Relaxed structures from a DFT study of C at the Σ13 (431)[-111] symmetric tilt grain boundary in bcc Mo

They can include metastable forms and reference structures, such as a clean host or a free molecule. Learned potentials proposed many of the starting structures, and made any amorphous part.

A periodic cell (CMo160), relaxed in r2SCAN with the first 24 atoms held:
161
Lattice="10.9146 0 0 -4.5478 9.2756 0 0 0 25.2111" pbc="T T T"
Mo 1.447 1.663 0.618
Mo 4.175 1.663 0.618
Mo 6.904 1.663 0.618
Mo 9.633 1.663 0.618
Mo -2.049 4.208 0.898
Mo 0.68 4.208 0.898
Mo 3.409 4.208 0.898
Mo 6.138 4.208 0.898
Mo -2.865 6.838 1.715
Mo -0.137 6.838 1.715
Mo 2.592 6.838 1.715
Mo 5.321 6.838 1.715
Mo -0.591 2.2 23.496
Mo 2.138 2.2 23.496
Mo 4.866 2.2 23.496
Mo 7.595 2.2 23.496
Mo -4.323 8.845 24.313
Mo -1.594 8.845 24.313
Mo 1.135 8.845 24.313
Mo 3.864 8.845 24.313
Mo -0.827 6.301 24.593
Mo 1.902 6.301 24.593
Mo 4.63 6.301 24.593
Mo 7.359 6.301 24.593
Mo -3.897 9.237 2.325
Mo -1.168 9.237 2.327
Mo 1.561 9.237 2.326
Mo 4.288 9.237 2.327
Mo -0.275 2.507 2.94
Mo 2.453 2.506 2.941
Mo 5.183 2.506 2.941
Mo 7.912 2.506 2.941
Mo -1.134 4.963 3.453
Mo 1.595 4.962 3.452
Mo 4.323 4.962 3.452
Mo 7.052 4.963 3.451
Mo -2.064 7.463 4.158
Mo 0.667 7.461 4.155
Mo 3.393 7.461 4.156
Mo 6.123 7.46 4.154
Mo 1.566 0.688 4.77
Mo 4.296 0.688 4.768
Mo 7.025 0.688 4.77
Mo 9.754 0.687 4.768
Mo 0.64 3.19 5.373
Mo 3.37 3.19 5.373
Mo 6.098 3.188 5.373
Mo 8.825 3.19 5.373
Mo -0.24 5.671 5.965
Mo 2.488 5.67 5.967
Mo 5.216 5.671 5.969
Mo 7.942 5.67 5.969
Mo -3.905 8.176 6.633
Mo -1.172 8.174 6.623
Mo 1.554 8.175 6.628
Mo 4.285 8.174 6.626
Mo -0.245 1.392 7.22
Mo 2.486 1.386 7.218
Mo 5.217 1.387 7.222
Mo 7.945 1.389 7.22
Mo -1.172 3.891 7.83
Mo 1.559 3.888 7.828
Mo 4.288 3.887 7.832
Mo 7.012 3.892 7.835
Mo -2.084 6.379 8.442
Mo 0.651 6.383 8.449
Mo 3.38 6.38 8.449
Mo 6.095 6.375 8.447
Mo -3.025 8.874 9.104
Mo -0.289 8.876 9.123
Mo 2.465 8.878 9.116
Mo 5.175 8.889 9.133
Mo 0.668 2.074 9.648
Mo 3.397 2.07 9.646
Mo 6.131 2.078 9.652
Mo 8.855 2.078 9.654
Mo -0.246 4.615 10.283
Mo 2.495 4.603 10.3
Mo 5.195 4.602 10.324
Mo 7.925 4.616 10.291
Mo -1.268 7.011 10.895
Mo 1.472 7.007 10.899
Mo 4.191 7.019 10.898
Mo 6.917 7.027 10.88
Mo 5.255 0.305 11.56
Mo 2.414 0.361 11.649
Mo 7.923 0.371 11.657
Mo 10.634 0.386 11.675
Mo 4.396 2.776 12.02
Mo -1.042 2.926 11.988
Mo 1.662 2.94 11.998
Mo 7.147 2.906 12.004
Mo -3.325 7.583 13.212
Mo 2.214 7.619 13.225
Mo 4.919 7.615 13.22
Mo -0.547 7.717 13.208
C 3.758 0.652 13.251
Mo -2.471 5.1 13.468
Mo 0.233 5.106 13.463
Mo 2.973 5.079 13.453
Mo 5.673 5.064 13.47
Mo 0.994 2.513 14.339
Mo 9.217 2.472 14.339
Mo 3.754 2.53 14.412
Mo 6.529 2.5 14.37
Mo 2.116 0.097 14.836
Mo 7.551 0.06 14.949
Mo 10.277 0.06 14.933
Mo 4.899 0.074 15.008
Mo -1.546 6.798 15.529
Mo 1.179 6.776 15.529
Mo 3.914 6.783 15.549
Mo 6.654 6.8 15.544
Mo -0.7 4.338 16.062
Mo 2.027 4.348 16.077
Mo 7.497 4.34 16.062
Mo 4.77 4.358 16.086
Mo 0.245 1.817 16.766
Mo 2.959 1.824 16.794
Mo 5.703 1.845 16.803
Mo 8.431 1.821 16.784
Mo -3.395 8.596 17.372
Mo -0.669 8.6 17.37
Mo 2.08 8.588 17.4
Mo 4.798 8.593 17.384
Mo -2.47 6.096 17.985
Mo 0.25 6.098 17.98
Mo 2.979 6.093 17.985
Mo 5.714 6.09 17.983
Mo -1.592 3.603 18.573
Mo 1.128 3.605 18.577
Mo 3.859 3.607 18.587
Mo 6.596 3.605 18.586
Mo 2.068 1.085 19.246
Mo 4.796 1.085 19.249
Mo 10.255 1.085 19.246
Mo 7.529 1.084 19.254
Mo -1.602 7.87 19.836
Mo 1.125 7.871 19.837
Mo 3.861 7.871 19.842
Mo 6.588 7.875 19.834
Mo -0.682 5.367 20.441
Mo 2.045 5.366 20.44
Mo 4.777 5.369 20.44
Mo 7.506 5.368 20.438
Mo 0.23 2.858 21.053
Mo 2.959 2.859 21.055
Mo 5.688 2.86 21.058
Mo 8.418 2.859 21.058
Mo 3.889 0.35 21.758
Mo 6.618 0.35 21.757
Mo 9.348 0.348 21.758
Mo 1.16 0.35 21.754
Mo -2.532 7.166 22.269
Mo 0.196 7.166 22.272
Mo 2.924 7.166 22.27
Mo 5.654 7.165 22.273
Mo -1.615 4.612 22.884
Mo 1.114 4.611 22.884
Mo 3.841 4.611 22.886
Mo 6.571 4.611 22.885

A periodic cell (CMo160), relaxed in r2SCAN with the first 24 atoms held:
161
Lattice="10.9146 0 0 -4.5478 9.2756 0 0 0 25.2111" pbc="T T T"
Mo 1.447 1.663 0.618
Mo 4.175 1.663 0.618
Mo 6.904 1.663 0.618
Mo 9.633 1.663 0.618
Mo -2.049 4.208 0.898
Mo 0.68 4.208 0.898
Mo 3.409 4.208 0.898
Mo 6.138 4.208 0.898
Mo -2.865 6.838 1.715
Mo -0.137 6.838 1.715
Mo 2.592 6.838 1.715
Mo 5.321 6.838 1.715
Mo -0.591 2.2 23.496
Mo 2.138 2.2 23.496
Mo 4.866 2.2 23.496
Mo 7.595 2.2 23.496
Mo -4.323 8.845 24.313
Mo -1.594 8.845 24.313
Mo 1.135 8.845 24.313
Mo 3.864 8.845 24.313
Mo -0.827 6.301 24.593
Mo 1.902 6.301 24.593
Mo 4.63 6.301 24.593
Mo 7.359 6.301 24.593
Mo -3.894 9.243 2.326
Mo -1.166 9.243 2.329
Mo 1.563 9.242 2.327
Mo 4.292 9.243 2.327
Mo -0.267 2.518 2.94
Mo 2.461 2.518 2.941
Mo 5.189 2.517 2.939
Mo 7.917 2.517 2.941
Mo -1.125 4.976 3.453
Mo 1.604 4.976 3.453
Mo 4.332 4.975 3.453
Mo 7.061 4.976 3.454
Mo -2.055 7.479 4.156
Mo 0.674 7.479 4.157
Mo 3.401 7.478 4.157
Mo 6.13 7.479 4.156
Mo 1.577 0.709 4.77
Mo 4.308 0.709 4.768
Mo 7.036 0.71 4.77
Mo 9.764 0.708 4.769
Mo 0.654 3.213 5.372
Mo 3.383 3.213 5.374
Mo 6.112 3.214 5.375
Mo 8.844 3.211 5.372
Mo -0.225 5.698 5.967
Mo 2.503 5.697 5.967
Mo 5.23 5.7 5.967
Mo 7.962 5.697 5.964
Mo -3.889 8.208 6.631
Mo -1.16 8.209 6.63
Mo 1.57 8.206 6.632
Mo 4.297 8.207 6.631
Mo -0.225 1.423 7.225
Mo 2.505 1.423 7.221
Mo 5.234 1.418 7.224
Mo 7.964 1.42 7.222
Mo -1.145 3.926 7.834
Mo 1.579 3.928 7.835
Mo 4.309 3.926 7.831
Mo 7.037 3.922 7.821
Mo -2.055 6.427 8.438
Mo 0.671 6.427 8.444
Mo 6.13 6.423 8.441
Mo 3.401 6.425 8.45
Mo -2.988 8.931 9.133
Mo -0.259 8.933 9.131
Mo 2.472 8.928 9.14
Mo 5.198 8.927 9.134
Mo 6.151 2.118 9.646
Mo 0.7 2.115 9.65
Mo 3.423 2.119 9.654
Mo 8.877 2.112 9.662
Mo -0.231 4.668 10.306
Mo 2.497 4.668 10.285
Mo 5.245 4.657 10.285
Mo 7.97 4.655 10.267
Mo -1.225 7.104 10.878
Mo 1.491 7.077 10.892
Mo 4.229 7.065 10.889
Mo 6.954 7.076 10.886
Mo 2.481 0.416 11.682
Mo 5.218 0.426 11.679
Mo 7.936 0.409 11.686
Mo 10.671 0.404 11.664
Mo -0.982 2.913 11.995
Mo 1.702 2.949 11.988
Mo 7.163 2.938 12.005
Mo 4.42 2.951 11.985
Mo -2.224 5.261 12.964
Mo 2.216 7.629 13.225
Mo 4.933 7.625 13.225
Mo -3.265 7.654 13.219
Mo -0.503 7.677 13.219
Mo 0.347 5.093 13.493
Mo 2.996 5.085 13.482
Mo 5.719 5.051 13.541
C 7.498 3.864 13.893
Mo 6.296 2.209 14.31
Mo 1.024 2.447 14.33
Mo 3.697 2.435 14.32
Mo 9.164 2.49 14.353
Mo 10.255 0.044 14.933
Mo 2.068 0.043 14.953
Mo 0.238 9.255 14.986
Mo 3.02 9.274 14.97
Mo -1.558 6.744 15.541
Mo 3.909 6.747 15.551
Mo 1.187 6.753 15.55
Mo 6.637 6.776 15.554
Mo 7.471 4.296 15.984
Mo -0.693 4.315 16.064
Mo 2.028 4.297 16.077
Mo 4.74 4.273 16.061
Mo 0.207 1.796 16.767
Mo 2.937 1.782 16.784
Mo 5.668 1.778 16.808
Mo 8.39 1.778 16.78
Mo -0.689 8.547 17.401
Mo 2.048 8.547 17.403
Mo -3.412 8.564 17.387
Mo 4.788 8.553 17.392
Mo -2.486 6.061 17.98
Mo 0.238 6.058 17.987
Mo 2.975 6.053 17.988
Mo 5.705 6.05 17.978
Mo -1.614 3.576 18.567
Mo 1.116 3.573 18.576
Mo 3.847 3.571 18.584
Mo 6.578 3.575 18.579
Mo 2.05 1.058 19.249
Mo 10.237 1.062 19.246
Mo 4.781 1.057 19.261
Mo 7.513 1.058 19.255
Mo -1.615 7.847 19.844
Mo 1.116 7.843 19.843
Mo 3.85 7.844 19.84
Mo 6.574 7.845 19.84
Mo -0.693 5.345 20.438
Mo 2.036 5.345 20.441
Mo 4.769 5.341 20.439
Mo 7.495 5.343 20.435
Mo 0.22 2.843 21.053
Mo 2.949 2.842 21.056
Mo 5.681 2.839 21.058
Mo 8.408 2.844 21.053
Mo 1.151 0.338 21.759
Mo 3.88 0.336 21.759
Mo 6.612 0.337 21.76
Mo 9.34 0.336 21.758
Mo -2.54 7.152 22.27
Mo 0.189 7.153 22.273
Mo 2.92 7.153 22.271
Mo 5.648 7.154 22.271
Mo -1.619 4.605 22.884
Mo 1.111 4.604 22.883
Mo 3.84 4.606 22.884
Mo 6.569 4.605 22.885

A periodic cell (CMo160), relaxed in r2SCAN with the first 24 atoms held:
161
Lattice="10.9146 0 0 -4.5478 9.2756 0 0 0 25.2111" pbc="T T T"
Mo 1.447 1.663 0.618
Mo 4.175 1.663 0.618
Mo 6.904 1.663 0.618
Mo 9.633 1.663 0.618
Mo -2.049 4.208 0.898
Mo 0.68 4.208 0.898
Mo 3.409 4.208 0.898
Mo 6.138 4.208 0.898
Mo -2.865 6.838 1.715
Mo -0.137 6.838 1.715
Mo 2.592 6.838 1.715
Mo 5.321 6.838 1.715
Mo -0.591 2.2 23.496
Mo 2.138 2.2 23.496
Mo 4.866 2.2 23.496
Mo 7.595 2.2 23.496
Mo -4.323 8.845 24.313
Mo -1.594 8.845 24.313
Mo 1.135 8.845 24.313
Mo 3.864 8.845 24.313
Mo -0.827 6.301 24.593
Mo 1.902 6.301 24.593
Mo 4.63 6.301 24.593
Mo 7.359 6.301 24.593
Mo -3.898 9.234 2.324
Mo -1.168 9.235 2.323
Mo 1.558 9.236 2.324
Mo 4.287 9.235 2.323
Mo -0.276 2.501 2.939
Mo 2.454 2.502 2.94
Mo 5.181 2.503 2.94
Mo 7.909 2.503 2.939
Mo -1.135 4.958 3.45
Mo 1.593 4.957 3.449
Mo 4.321 4.958 3.449
Mo 7.05 4.958 3.449
Mo -2.063 7.455 4.153
Mo 0.665 7.456 4.154
Mo 3.392 7.455 4.151
Mo 6.119 7.456 4.155
Mo 1.565 0.68 4.763
Mo 4.294 0.68 4.767
Mo 7.022 0.682 4.767
Mo 9.751 0.681 4.765
Mo 0.64 3.182 5.37
Mo 3.367 3.18 5.37
Mo 6.093 3.184 5.37
Mo 8.825 3.182 5.369
Mo -0.243 5.661 5.963
Mo 2.485 5.66 5.966
Mo 5.211 5.66 5.964
Mo 7.943 5.663 5.963
Mo -3.903 8.161 6.617
Mo -1.177 8.164 6.622
Mo 1.55 8.163 6.625
Mo 4.275 8.163 6.629
Mo -0.247 1.373 7.209
Mo 2.483 1.376 7.219
Mo 5.211 1.377 7.218
Mo 7.934 1.379 7.21
Mo -1.173 3.876 7.822
Mo 1.558 3.875 7.829
Mo 4.278 3.878 7.834
Mo 7.011 3.876 7.827
Mo -2.078 6.367 8.442
Mo 0.649 6.367 8.443
Mo 3.362 6.361 8.445
Mo 6.099 6.365 8.439
Mo 5.165 8.847 9.082
Mo -3.014 8.856 9.107
Mo -0.273 8.867 9.12
Mo 2.441 8.869 9.129
Mo 8.858 2.049 9.643
Mo 0.658 2.054 9.639
Mo 6.121 2.067 9.647
Mo 3.389 2.063 9.653
Mo -0.234 4.601 10.282
Mo 2.457 4.577 10.328
Mo 5.187 4.592 10.292
Mo 7.927 4.604 10.278
Mo -1.246 7.001 10.89
Mo 1.472 7 10.906
Mo 4.193 6.995 10.885
Mo 6.929 6.981 10.882
Mo 2.488 0.291 11.582
Mo 7.881 0.333 11.623
Mo 10.613 0.27 11.601
Mo 5.177 0.355 11.644
Mo 1.631 2.743 12.014
Mo -1.109 2.935 11.967
Mo 4.393 2.887 11.994
Mo 7.143 2.898 11.992
C -0.111 1.523 13.218
Mo -3.234 7.631 13.211
Mo -0.514 7.639 13.216
Mo 2.21 7.647 13.219
Mo 4.914 7.583 13.209
Mo 0.277 5.136 13.425
Mo -2.49 5.118 13.468
Mo 2.969 5.09 13.453
Mo 5.713 5.08 13.469
Mo 3.788 2.491 14.361
Mo 6.502 2.488 14.357
Mo 9.204 2.58 14.397
Mo 1.108 2.608 14.485
Mo 10.327 0.138 14.811
Mo 4.831 0.068 14.949
Mo 7.573 0.083 14.934
Mo 2.14 0.064 14.951
Mo -1.536 6.797 15.54
Mo 1.195 6.805 15.548
Mo 3.942 6.821 15.539
Mo 6.644 6.803 15.538
Mo 4.775 4.35 16.068
Mo -0.69 4.371 16.09
Mo 2.073 4.394 16.121
Mo 7.484 4.363 16.08
Mo 0.239 1.842 16.819
Mo 2.985 1.844 16.799
Mo 5.71 1.835 16.784
Mo 8.435 1.825 16.788
Mo -3.394 8.614 17.358
Mo -0.653 8.607 17.385
Mo 2.075 8.607 17.381
Mo 4.803 8.607 17.381
Mo -2.474 6.111 17.986
Mo 0.253 6.113 17.997
Mo 2.989 6.106 17.985
Mo 5.717 6.111 17.988
Mo -1.597 3.619 18.589
Mo 1.139 3.619 18.599
Mo 3.875 3.612 18.593
Mo 6.595 3.615 18.582
Mo 2.072 1.092 19.251
Mo 4.804 1.091 19.254
Mo 7.53 1.096 19.25
Mo 10.259 1.092 19.255
Mo -1.605 7.884 19.837
Mo 1.133 7.88 19.839
Mo 3.862 7.885 19.835
Mo 6.589 7.88 19.837
Mo -0.681 5.376 20.445
Mo 2.053 5.378 20.445
Mo 4.779 5.377 20.442
Mo 7.505 5.375 20.445
Mo 0.233 2.866 21.06
Mo 2.962 2.865 21.059
Mo 5.693 2.864 21.06
Mo 8.419 2.865 21.058
Mo 1.162 0.354 21.761
Mo 3.891 0.354 21.757
Mo 6.621 0.353 21.758
Mo 9.349 0.354 21.756
Mo -2.532 7.17 22.273
Mo 0.196 7.171 22.272
Mo 2.924 7.169 22.274
Mo 5.654 7.17 22.27
Mo -1.615 4.613 22.886
Mo 1.114 4.613 22.889
Mo 3.844 4.612 22.887
Mo 6.57 4.614 22.885

A periodic cell (CMo160), relaxed in r2SCAN with the first 24 atoms held:
161
Lattice="10.9146 0 0 -4.5478 9.2756 0 0 0 25.2111" pbc="T T T"
Mo 1.447 1.663 0.618
Mo 4.175 1.663 0.618
Mo 6.904 1.663 0.618
Mo 9.633 1.663 0.618
Mo -2.049 4.208 0.898
Mo 0.68 4.208 0.898
Mo 3.409 4.208 0.898
Mo 6.138 4.208 0.898
Mo -2.865 6.838 1.715
Mo -0.137 6.838 1.715
Mo 2.592 6.838 1.715
Mo 5.321 6.838 1.715
Mo -0.591 2.2 23.496
Mo 2.138 2.2 23.496
Mo 4.866 2.2 23.496
Mo 7.595 2.2 23.496
Mo -4.323 8.845 24.313
Mo -1.594 8.845 24.313
Mo 1.135 8.845 24.313
Mo 3.864 8.845 24.313
Mo -0.827 6.301 24.593
Mo 1.902 6.301 24.593
Mo 4.63 6.301 24.593
Mo 7.359 6.301 24.593
Mo -3.894 9.245 2.327
Mo -1.167 9.245 2.326
Mo 1.561 9.244 2.33
Mo 4.291 9.247 2.327
Mo -0.267 2.522 2.937
Mo 2.463 2.519 2.94
Mo 5.19 2.52 2.94
Mo 7.917 2.52 2.938
Mo -1.126 4.982 3.451
Mo 1.606 4.98 3.452
Mo 4.333 4.978 3.454
Mo 7.059 4.981 3.452
Mo -2.056 7.487 4.157
Mo 0.67 7.486 4.157
Mo 3.4 7.482 4.157
Mo 6.129 7.486 4.153
Mo 1.582 0.712 4.768
Mo 4.305 0.714 4.778
Mo 7.03 0.714 4.775
Mo 9.763 0.71 4.763
Mo 0.655 3.221 5.363
Mo 3.387 3.214 5.374
Mo 6.109 3.215 5.374
Mo 8.836 3.221 5.361
Mo -0.224 5.709 5.962
Mo 2.509 5.708 5.961
Mo 5.232 5.704 5.966
Mo 7.954 5.711 5.959
Mo -3.883 8.213 6.634
Mo -1.161 8.218 6.64
Mo 1.571 8.219 6.633
Mo 4.3 8.214 6.627
Mo -0.232 1.427 7.189
Mo 2.502 1.432 7.233
Mo 5.224 1.427 7.246
Mo 7.961 1.43 7.22
Mo 4.316 3.928 7.832
Mo 7.036 3.926 7.823
Mo -1.169 3.956 7.795
Mo 1.6 3.956 7.813
Mo -2.057 6.434 8.44
Mo 0.679 6.436 8.438
Mo 3.407 6.438 8.441
Mo 6.137 6.439 8.434
Mo -0.224 8.916 9.145
Mo 2.49 8.932 9.138
Mo 5.208 8.938 9.133
Mo -2.971 8.959 9.195
Mo 0.579 2.252 9.532
Mo 3.419 2.055 9.725
Mo 6.17 2.117 9.671
Mo 8.875 2.121 9.656
Mo -0.228 4.702 10.289
Mo 2.526 4.684 10.276
Mo 5.247 4.667 10.267
Mo 7.982 4.654 10.261
C 1.736 1.1 10.805
Mo 6.936 7.025 10.893
Mo -1.251 7.073 10.861
Mo 1.504 7.083 10.889
Mo 4.223 7.086 10.883
Mo -0.118 0.402 11.674
Mo 5.386 0.43 11.734
Mo 8.02 0.432 11.73
Mo 1.722 2.949 11.96
Mo -0.995 2.969 11.99
Mo 4.51 3.014 12.016
Mo 7.21 2.971 11.999
Mo 2.847 0.509 12.398
Mo -3.305 7.545 13.224
Mo -0.548 7.515 13.223
Mo 2.188 7.569 13.225
Mo 4.915 7.57 13.224
Mo 0.226 5.013 13.535
Mo 2.943 5.037 13.518
Mo 5.666 5.03 13.541
Mo 8.402 5.03 13.524
Mo 1.05 2.43 14.328
Mo 3.778 2.431 14.333
Mo 6.503 2.418 14.333
Mo 9.236 2.418 14.33
Mo 7.509 0.009 14.931
Mo 10.243 0.01 14.93
Mo 0.249 9.271 14.933
Mo -2.502 9.264 14.972
Mo -1.572 6.73 15.564
Mo 1.166 6.731 15.559
Mo 3.888 6.739 15.563
Mo 6.616 6.735 15.562
Mo -0.71 4.273 16.081
Mo 2.023 4.275 16.076
Mo 4.751 4.282 16.084
Mo 7.479 4.273 16.078
Mo 0.218 1.771 16.779
Mo 2.95 1.77 16.777
Mo 5.677 1.772 16.772
Mo 8.405 1.77 16.771
Mo -3.42 8.546 17.395
Mo -0.681 8.547 17.386
Mo 2.045 8.547 17.387
Mo 4.77 8.55 17.384
Mo -2.491 6.045 17.995
Mo 0.238 6.045 17.99
Mo 2.964 6.048 17.993
Mo 5.693 6.041 17.991
Mo -1.611 3.559 18.585
Mo 1.119 3.558 18.584
Mo 3.847 3.559 18.584
Mo 6.578 3.556 18.584
Mo 4.782 1.048 19.25
Mo 7.51 1.049 19.249
Mo 10.236 1.052 19.249
Mo 2.054 1.049 19.253
Mo -1.613 7.838 19.844
Mo 1.114 7.841 19.842
Mo 3.843 7.84 19.84
Mo 6.572 7.842 19.839
Mo -0.692 5.337 20.444
Mo 2.036 5.337 20.444
Mo 4.765 5.338 20.444
Mo 7.493 5.337 20.443
Mo 0.222 2.835 21.057
Mo 2.953 2.835 21.057
Mo 5.681 2.835 21.057
Mo 8.409 2.835 21.056
Mo 1.151 0.332 21.76
Mo 3.881 0.333 21.761
Mo 6.609 0.332 21.761
Mo 9.338 0.331 21.762
Mo 5.646 7.149 22.273
Mo -2.54 7.15 22.271
Mo 0.19 7.15 22.273
Mo 2.918 7.15 22.271
Mo -1.617 4.603 22.887
Mo 1.112 4.603 22.885
Mo 3.84 4.603 22.886
Mo 6.569 4.602 22.886

A periodic cell (CMo160), relaxed in r2SCAN with the first 24 atoms held:
161
Lattice="10.9146 0 0 -4.5478 9.2756 0 0 0 25.2111" pbc="T T T"
Mo 1.447 1.663 0.618
Mo 4.175 1.663 0.618
Mo 6.904 1.663 0.618
Mo 9.633 1.663 0.618
Mo -2.049 4.208 0.898
Mo 0.68 4.208 0.898
Mo 3.409 4.208 0.898
Mo 6.138 4.208 0.898
Mo -2.865 6.838 1.715
Mo -0.137 6.838 1.715
Mo 2.592 6.838 1.715
Mo 5.321 6.838 1.715
Mo -0.591 2.2 23.496
Mo 2.138 2.2 23.496
Mo 4.866 2.2 23.496
Mo 7.595 2.2 23.496
Mo -4.323 8.845 24.313
Mo -1.594 8.845 24.313
Mo 1.135 8.845 24.313
Mo 3.864 8.845 24.313
Mo -0.827 6.301 24.593
Mo 1.902 6.301 24.593
Mo 4.63 6.301 24.593
Mo 7.359 6.301 24.593
Mo -3.885 9.244 2.325
Mo -1.158 9.241 2.328
Mo 1.569 9.242 2.323
Mo 4.301 9.242 2.324
Mo -0.255 2.519 2.938
Mo 2.471 2.518 2.94
Mo 5.197 2.516 2.941
Mo 7.928 2.518 2.937
Mo -1.115 4.974 3.455
Mo 1.615 4.975 3.455
Mo 4.344 4.974 3.451
Mo 7.072 4.974 3.453
Mo 3.415 7.477 4.149
Mo 6.154 7.473 4.143
Mo -2.042 7.479 4.154
Mo 0.683 7.475 4.152
Mo 1.599 0.706 4.773
Mo 4.318 0.71 4.77
Mo 7.054 0.709 4.762
Mo 9.787 0.71 4.764
Mo 0.677 3.21 5.377
Mo 3.402 3.205 5.381
Mo 6.129 3.211 5.37
Mo 8.863 3.217 5.365
Mo -0.209 5.695 5.967
Mo 2.529 5.69 5.961
Mo 5.257 5.691 5.958
Mo 7.984 5.7 5.965
Mo -3.857 8.21 6.633
Mo -1.138 8.213 6.641
Mo 1.58 8.2 6.599
Mo 4.362 8.196 6.581
Mo -0.19 1.423 7.222
Mo 2.537 1.416 7.246
Mo 5.261 1.417 7.229
Mo 7.996 1.443 7.203
Mo -1.12 3.93 7.83
Mo 1.606 3.92 7.841
Mo 4.344 3.903 7.84
Mo 7.068 3.926 7.821
Mo -2.029 6.439 8.448
Mo 0.692 6.429 8.431
Mo 3.438 6.396 8.423
Mo 6.159 6.421 8.434
Mo 2.654 8.865 8.932
Mo 5.261 8.93 9.142
Mo -2.961 8.933 9.164
Mo -0.219 8.951 9.206
Mo 0.72 2.121 9.67
Mo 3.432 2.13 9.703
Mo 6.162 2.065 9.704
Mo 8.915 2.12 9.652
Mo -0.197 4.683 10.285
Mo 2.517 4.681 10.275
Mo 5.271 4.675 10.256
Mo 7.989 4.661 10.265
C 6.043 0.036 10.536
Mo -1.278 7.049 10.921
Mo 4.229 7.058 10.873
Mo 6.94 7.067 10.899
Mo 1.452 7.162 10.885
Mo 7.905 0.405 11.669
Mo 10.685 0.423 11.707
Mo 2.461 0.449 11.771
Mo -1.026 2.954 11.982
Mo 1.702 3.001 12.003
Mo 7.191 3.016 12.01
Mo 4.422 3.076 12.021
Mo 5.136 0.606 12.231
Mo -3.318 7.598 13.246
Mo 2.129 7.577 13.248
Mo 4.863 7.624 13.22
Mo -0.627 7.56 13.268
Mo 0.166 5.045 13.513
Mo 8.353 5.034 13.524
Mo 5.634 5.08 13.539
Mo 2.899 5.07 13.558
Mo 1.006 2.427 14.331
Mo 6.454 2.448 14.335
Mo 9.191 2.429 14.329
Mo 3.721 2.459 14.349
Mo 2.025 0.028 14.949
Mo 7.462 0.031 14.924
Mo 10.205 0.028 14.947
Mo 4.735 0.017 14.986
Mo -1.603 6.746 15.575
Mo 1.12 6.751 15.575
Mo 3.855 6.76 15.562
Mo 6.579 6.758 15.563
Mo -0.743 4.286 16.078
Mo 1.979 4.297 16.084
Mo 4.716 4.299 16.084
Mo 7.444 4.295 16.08
Mo 0.188 1.787 16.777
Mo 2.913 1.788 16.788
Mo 5.642 1.79 16.784
Mo 8.37 1.789 16.772
Mo -3.446 8.562 17.394
Mo -0.719 8.559 17.407
Mo 2.018 8.564 17.394
Mo 4.739 8.567 17.386
Mo -2.521 6.054 17.995
Mo 0.21 6.058 18
Mo 2.94 6.062 17.996
Mo 5.666 6.061 17.997
Mo -1.634 3.569 18.584
Mo 1.094 3.573 18.587
Mo 3.822 3.573 18.587
Mo 6.551 3.572 18.587
Mo 2.028 1.062 19.256
Mo 4.761 1.061 19.257
Mo 7.488 1.061 19.253
Mo 10.216 1.061 19.253
Mo -1.635 7.85 19.845
Mo 1.096 7.848 19.847
Mo 6.551 7.849 19.842
Mo 3.823 7.851 19.845
Mo -0.711 5.345 20.447
Mo 2.019 5.346 20.447
Mo 4.747 5.346 20.446
Mo 7.476 5.345 20.445
Mo 0.209 2.843 21.057
Mo 2.938 2.843 21.059
Mo 5.667 2.843 21.059
Mo 8.395 2.842 21.058
Mo 1.141 0.337 21.763
Mo 3.87 0.337 21.762
Mo 6.598 0.338 21.763
Mo 9.327 0.337 21.762
Mo -2.55 7.155 22.274
Mo 0.179 7.155 22.274
Mo 2.909 7.155 22.274
Mo 5.638 7.155 22.273
Mo -1.625 4.606 22.888
Mo 1.103 4.605 22.887
Mo 3.832 4.606 22.888
Mo 6.561 4.606 22.888
